Relaxed structures: P4/nmm CaHCl(001) on F-43m InP(100)

5 cells of CaHCl(001) on 4 of InP(100), with [2-10] along [01-1]; the film is strained by −2.2% and −2.2% in the plane and +3.7% along its normal. The learned potential PET-MAD placed the film on the substrate, for up to three pairs of terminations. DFT then relaxed up to 6 Å on each side of the interface, with the rest of the substrate held and the rest of the film rigid, and the same atoms of each slab alone.

The interface (30 Ca, 30 Cl, 30 H, 32 In and 32 P atoms), relaxed in r2SCAN+rVV10:
154
Lattice="0 8.3241 0 -8.3241 0 0 0 0 57.6" pbc="T T F"
In -0.001 0.005 7.092
In -4.163 4.167 7.092
P -4.161 1.784 7.298
P 0.001 2.387 7.3
P -8.323 5.946 7.298
P -4.161 6.549 7.3
In -6.242 2.08 8.853
In -2.084 2.08 8.854
In -6.247 6.242 8.854
In -2.08 6.242 8.853
P -6.236 4.16 10.341
P -2.088 4.161 10.341
P -6.25 8.323 10.341
P -2.074 8.322 10.341
In -4.162 0 11.804
In 0 0 11.804
In -4.162 4.162 11.804
In 0 4.162 11.804
P -4.162 2.081 13.276
P 0 2.081 13.276
P -4.162 6.243 13.276
P 0 6.243 13.276
In -6.243 2.081 14.747
In -2.081 2.081 14.747
In -6.243 6.243 14.747
In -2.081 6.243 14.747
P -6.243 0 16.219
P -2.081 0 16.219
P -6.243 4.162 16.219
P -2.081 4.162 16.219
In -4.162 0 17.69
In 0 0 17.69
In -4.162 4.162 17.69
In 0 4.162 17.69
P -4.162 2.081 19.162
P 0 2.081 19.162
P -4.162 6.243 19.162
P 0 6.243 19.162
In -6.243 2.081 20.634
In -2.081 2.081 20.634
In -6.243 6.243 20.634
In -2.081 6.243 20.634
P -6.243 0 22.105
P -2.081 0 22.105
P -6.243 4.162 22.105
P -2.081 4.162 22.105
In -4.162 0 23.576
In 0 0 23.576
In -4.162 4.162 23.576
In 0 4.162 23.576
P -8.319 2.083 25.038
P -4.139 2.073 25.039
P -0.029 6.239 25.045
P -4.175 6.252 25.048
In -2.064 2.041 26.536
In -6.226 2.09 26.504
In -2.105 6.227 26.55
In -6.269 6.284 26.52
P -5.952 4.188 28.042
P -6.544 0.043 28.085
P -2.4 4.117 28.085
P -1.766 8.292 28.116
In -0.011 4.121 28.336
In -4.158 0.034 28.415
Cl -4.022 0.578 31.376
Cl -0.634 2.28 31.356
Cl -2.34 5.604 31.441
Cl -7.322 7.178 31.441
Cl -5.65 3.893 31.517
Ca -1.479 8.061 32.539
Ca -6.507 1.404 32.577
Ca -3.152 3.096 32.564
Ca -8.154 4.741 32.631
Ca -4.836 6.383 32.618
H -8.165 0.576 33.891
H -2.325 1.407 33.865
H -4.814 2.221 33.897
H -7.334 3.055 33.922
H -1.501 3.9 33.91
H -3.982 4.733 33.925
H -6.492 5.567 33.943
H -0.671 6.413 33.919
H -3.16 7.253 33.895
H -5.659 8.071 33.903
Ca -3.99 0.576 35.237
Ca -0.669 2.234 35.244
Ca -5.655 3.893 35.238
Ca -2.329 5.575 35.243
Ca -7.326 7.237 35.246
Cl -6.491 1.406 36.336
Cl -3.162 3.071 36.336
Cl -8.156 4.735 36.336
Cl -4.827 6.4 36.336
Cl -1.497 8.065 36.336
Cl -3.994 0.575 38.491
Cl -0.665 2.24 38.491
Cl -5.659 3.904 38.491
Cl -2.329 5.569 38.491
Cl -7.324 7.234 38.491
Ca -6.493 1.407 39.596
Ca -3.163 3.072 39.596
Ca -8.157 4.737 39.596
Ca -4.828 6.402 39.596
Ca -1.498 8.067 39.596
H -8.156 0.573 40.944
H -2.331 1.408 40.945
H -4.827 2.237 40.944
H -7.326 3.073 40.945
H -1.497 3.902 40.944
H -3.996 4.738 40.945
H -6.492 5.567 40.944
H -0.666 6.403 40.945
H -3.162 7.232 40.944
H -5.661 8.068 40.945
Ca -3.995 0.575 42.29
Ca -0.665 2.24 42.29
Ca -5.66 3.904 42.29
Ca -2.33 5.569 42.29
Ca -7.325 7.234 42.29
Cl -6.491 1.406 43.398
Cl -3.162 3.071 43.398
Cl -8.156 4.735 43.398
Cl -4.827 6.4 43.398
Cl -1.497 8.065 43.398
Cl -3.994 0.575 45.552
Cl -0.665 2.24 45.552
Cl -5.659 3.904 45.552
Cl -2.329 5.569 45.552
Cl -7.324 7.234 45.552
Ca -6.498 1.409 46.656
Ca -3.168 3.074 46.656
Ca -8.163 4.739 46.656
Ca -4.833 6.403 46.656
Ca -1.503 8.068 46.656
H -8.163 0.575 47.998
H -2.333 1.41 47.998
H -4.833 2.24 47.998
H -7.328 3.074 47.998
H -1.503 3.905 47.998
H -3.998 4.739 47.998
H -6.498 5.57 47.998
H -0.668 6.404 47.998
H -3.168 7.235 47.998
H -5.663 8.069 47.998
Ca -3.997 0.578 49.326
Ca -0.668 2.243 49.326
Ca -5.662 3.908 49.326
Ca -2.332 5.572 49.326
Ca -7.327 7.237 49.326
Cl -6.494 1.411 50.514
Cl -3.164 3.076 50.514
Cl -8.159 4.741 50.514
Cl -4.829 6.405 50.514
Cl -1.499 8.07 50.514

The strained slab of P4/nmm CaHCl(001) alone (30 Ca, 30 Cl and 30 H atoms), relaxed in r2SCAN+rVV10:
90
Lattice="0 8.3241 0 -8.3241 0 0 0 0 33.6" pbc="T T F"
Cl -3.995 0.574 7.232
Cl -0.666 2.238 7.232
Cl -5.66 3.903 7.232
Cl -2.33 5.568 7.232
Cl -7.324 7.234 7.232
Ca -6.494 1.408 8.418
Ca -3.164 3.072 8.417
Ca -8.158 4.737 8.418
Ca -4.829 6.401 8.418
Ca -1.498 8.066 8.416
H -8.16 0.572 9.748
H -2.334 1.403 9.746
H -4.83 2.236 9.747
H -7.328 3.068 9.747
H -1.5 3.902 9.747
H -3.998 4.733 9.748
H -6.495 5.566 9.747
H -0.667 6.398 9.747
H -3.165 7.231 9.746
H -5.662 8.064 9.747
Ca -3.995 0.571 11.085
Ca -0.666 2.236 11.086
Ca -5.66 3.9 11.088
Ca -2.331 5.566 11.086
Ca -7.325 7.231 11.087
Cl -6.492 1.401 12.191
Cl -3.163 3.066 12.191
Cl -8.157 4.731 12.191
Cl -4.827 6.395 12.191
Cl -1.498 8.06 12.191
Cl -3.995 0.57 14.345
Cl -0.666 2.235 14.345
Cl -5.66 3.9 14.345
Cl -2.33 5.564 14.345
Cl -7.325 7.229 14.345
Ca -6.494 1.402 15.451
Ca -3.164 3.067 15.451
Ca -8.158 4.732 15.451
Ca -4.829 6.397 15.451
Ca -1.499 8.062 15.451
H -8.158 0.568 16.799
H -2.332 1.403 16.799
H -4.828 2.233 16.799
H -7.327 3.068 16.799
H -1.498 3.897 16.799
H -3.997 4.733 16.799
H -6.493 5.562 16.799
H -0.667 6.398 16.799
H -3.163 7.227 16.799
H -5.662 8.063 16.799
Ca -3.996 0.57 18.145
Ca -0.666 2.235 18.145
Ca -5.661 3.9 18.145
Ca -2.331 5.564 18.145
Ca -7.326 7.229 18.145
Cl -6.492 1.401 19.252
Cl -3.163 3.066 19.252
Cl -8.157 4.731 19.252
Cl -4.827 6.395 19.252
Cl -1.498 8.06 19.252
Cl -3.995 0.57 21.407
Cl -0.666 2.235 21.407
Cl -5.66 3.9 21.407
Cl -2.33 5.564 21.407
Cl -7.325 7.229 21.407
Ca -6.499 1.404 22.511
Ca -3.169 3.069 22.511
Ca -8.164 4.734 22.511
Ca -4.834 6.399 22.511
Ca -1.504 8.063 22.511
H -8.164 0.571 23.853
H -2.334 1.405 23.853
H -4.834 2.235 23.853
H -7.329 3.07 23.853
H -1.504 3.9 23.853
H -3.999 4.734 23.853
H -6.499 5.565 23.853
H -0.669 6.399 23.853
H -3.169 7.23 23.853
H -5.664 8.064 23.853
Ca -3.998 0.573 25.181
Ca -0.669 2.238 25.181
Ca -5.663 3.903 25.181
Ca -2.333 5.567 25.181
Ca -7.328 7.232 25.181
Cl -6.495 1.406 26.368
Cl -3.165 3.071 26.368
Cl -8.16 4.736 26.368
Cl -4.83 6.4 26.368
Cl -1.5 8.065 26.368

The interface (30 Ca, 30 Cl, 30 H, 32 In and 32 P atoms), relaxed in r2SCAN+rVV10:
154
Lattice="0 8.3241 0 -8.3241 0 0 0 0 60.48" pbc="T T F"
P -4.158 2.026 7.707
P -8.32 6.188 7.707
In -5.768 2.087 9.53
In -2.56 2.091 9.54
In -1.606 6.25 9.53
In -6.722 6.253 9.54
P -6.248 0.008 10.941
P -2.081 0.005 10.938
P -6.243 4.167 10.938
P -2.086 4.17 10.941
In -0.003 0.025 12.437
In -0.002 4.137 12.432
In -4.165 4.187 12.437
In -4.164 8.3 12.432
P -4.162 2.081 13.901
P 0 2.081 13.901
P -4.162 6.243 13.901
P 0 6.243 13.901
In -6.243 2.081 15.372
In -2.081 2.081 15.372
In -6.243 6.243 15.372
In -2.081 6.243 15.372
P -6.243 0 16.844
P -2.081 0 16.844
P -6.243 4.162 16.844
P -2.081 4.162 16.844
In -4.162 0 18.316
In 0 0 18.316
In -4.162 4.162 18.316
In 0 4.162 18.316
P -4.162 2.081 19.787
P 0 2.081 19.787
P -4.162 6.243 19.787
P 0 6.243 19.787
In -6.243 2.081 21.259
In -2.081 2.081 21.259
In -6.243 6.243 21.259
In -2.081 6.243 21.259
P -6.243 0 22.73
P -2.081 0 22.73
P -6.243 4.162 22.73
P -2.081 4.162 22.73
In -4.162 0 24.202
In 0 0 24.202
In -4.162 4.162 24.202
In 0 4.162 24.202
P -4.162 2.081 25.673
P 0 2.081 25.673
P -4.162 6.243 25.673
P 0 6.243 25.673
In -2.068 6.332 27.042
In -6.218 2.099 27.215
In -2.133 2.209 27.163
In -6.251 6.087 27.194
P -2.095 0.014 28.518
P -1.96 4.389 28.656
P -6.113 8.201 28.664
P -5.84 4.116 28.76
In -8.288 0.357 29.81
In -8.077 3.834 29.774
In -3.994 7.896 30.241
P -2.827 5.036 30.588
In -3.077 2.394 31.01
P -0.489 2.131 31.468
Cl -6.211 1.23 33.694
Cl -7.935 4.685 33.684
Cl -4.65 6.242 33.665
Cl -1.348 7.868 33.663
Cl -3.057 2.938 33.777
Ca -0.446 2.086 34.696
Ca -2.14 5.444 34.839
Ca -3.815 0.395 34.882
Ca -5.507 3.775 34.884
Ca -7.132 7.098 34.866
H -7.975 0.446 36.14
H -2.127 1.264 36.136
H -7.162 2.921 36.146
H -1.306 3.75 36.122
H -4.647 2.093 36.19
H -3.813 4.6 36.174
H -6.309 5.434 36.194
H -0.485 6.266 36.179
H -2.98 7.077 36.186
H -5.473 7.907 36.195
Ca -6.317 1.265 37.496
Ca -2.967 2.924 37.479
Ca -7.985 4.586 37.489
Ca -4.643 6.252 37.529
Ca -1.309 7.933 37.49
Cl -3.812 0.43 38.599
Cl -0.482 2.095 38.599
Cl -5.477 3.76 38.599
Cl -2.147 5.424 38.599
Cl -7.141 7.089 38.599
Cl -6.309 1.264 40.754
Cl -2.98 2.929 40.754
Cl -7.974 4.593 40.754
Cl -4.644 6.258 40.754
Cl -1.315 7.923 40.754
Ca -3.813 0.431 41.86
Ca -0.483 2.096 41.86
Ca -5.478 3.761 41.86
Ca -2.148 5.426 41.86
Ca -7.143 7.091 41.86
H -7.976 0.432 43.208
H -2.147 1.262 43.208
H -4.646 2.097 43.208
H -7.142 2.926 43.208
H -1.317 3.762 43.208
H -3.812 4.591 43.208
H -6.311 5.427 43.208
H -0.483 6.256 43.208
H -2.981 7.092 43.208
H -5.477 7.921 43.208
Ca -6.31 1.264 44.554
Ca -2.98 2.929 44.554
Ca -7.975 4.593 44.554
Ca -4.645 6.258 44.554
Ca -1.315 7.923 44.554
Cl -3.812 0.43 45.661
Cl -0.482 2.095 45.661
Cl -5.477 3.76 45.661
Cl -2.147 5.424 45.661
Cl -7.141 7.089 45.661
Cl -6.309 1.264 47.816
Cl -2.98 2.929 47.816
Cl -7.974 4.593 47.816
Cl -4.644 6.258 47.816
Cl -1.315 7.923 47.816
Ca -3.818 0.433 48.919
Ca -0.489 2.098 48.919
Ca -5.483 3.763 48.919
Ca -2.154 5.428 48.919
Ca -7.148 7.092 48.919
H -7.978 0.434 50.262
H -2.153 1.264 50.262
H -4.648 2.099 50.262
H -7.148 2.929 50.262
H -1.319 3.763 50.262
H -3.818 4.594 50.262
H -6.313 5.428 50.262
H -0.489 6.259 50.262
H -2.983 7.093 50.262
H -5.483 7.924 50.262
Ca -6.312 1.267 51.589
Ca -2.983 2.932 51.589
Ca -7.977 4.596 51.589
Ca -4.647 6.261 51.589
Ca -1.318 7.926 51.589
Cl -3.814 0.435 52.777
Cl -0.485 2.1 52.777
Cl -5.479 3.765 52.777
Cl -2.15 5.429 52.777
Cl -7.144 7.094 52.777
